Orthorhombic Ra2Cu4AsP3 from first principles

This crystal was derived from RaBe2P2 (I4/mmm; itself a constructed crystal) by replacing 25% of the P by As in an ordered pattern, then replacing Be by Cu.

How was it computed?
We optimised the atoms and lattice with plane-wave r2SCAN in our DFT code, keeping the symmetry. For comparison we relaxed it with PBEsol (VASP), the machine-learned potential PET-MAD-S 1.6 and LDA (our DFT code).

Computing times, on virtual CPUs of a shared Intel Xeon server
Method | k-points | One run
r2SCAN (our DFT code) | 6×6×6 | 4.7 min on 2 CPUs
r2SCAN (VASP) | 6×6×6 | not given
PBEsol (VASP) | 6×6×6 | not given
LDA (our DFT code) | 6×6×6 | 3.6 min on 2 CPUs
r2SCAN+rVV10 (our DFT code) | 6×6×6 | 4.5 min on 2 CPUs
HISS (our DFT code) | 4×4×4 | 8.8 min on 4 CPUs
HSE06 (our DFT code) | 4×4×4 | 8.8 min on 4 CPUs
PET-MAD-S 1.6 | n/a | under 1 s on 1 CPU
One run is the wall time to compute the 10-atom cell from scratch, at fixed geometry with those k-points, plus any analysis of its bands, orbitals and charges, which differs between methods.

The formation energy's elemental references include orthorhombic P. The density of states is a broadened average over interpolated bands, and can be 20% or more from the value at the Fermi level itself.

What does the calculation predict?
Property | Method and value
Formation energy (eV/atom) | r2SCAN gives −0.562, PBEsol gives −0.495, LDA gives −0.511
Volume per atom (Å³) | r2SCAN gives 20.67, PBEsol gives 19.83, PET-MAD-S 1.6 gives 20.95, LDA gives 19.25
Bulk modulus (GPa) | PET-MAD-S 1.6 gives 55
Density of states at E_F (states/eV per atom) | r2SCAN gives 0.53, PBEsol gives 0.52, LDA gives 0.50

It has no band gap in r2SCAN, and the states at the Fermi level are mainly P p and Cu d.

What is known of its stability?
At 0 K, PET-MAD-S 1.6 finds no imaginary vibration in a supercell of 80 atoms.

Where are the atoms?
The crystal is orthorhombic, Amm2 (No. 38), with a = 5.751 Å, b = 5.761 Å, c = 12.478 Å. Its sites are Cu 8f (0.239, 0.238, 0.2474); As 2b (1/2, 0, 0.8468); P 2a (0, 0, 0.3509), 2b (1/2, 0, 0.1538), 2a (0, 0, 0.6555); Ra 2a (0, 0, 0.9994), 2b (1/2, 0, 0.5039).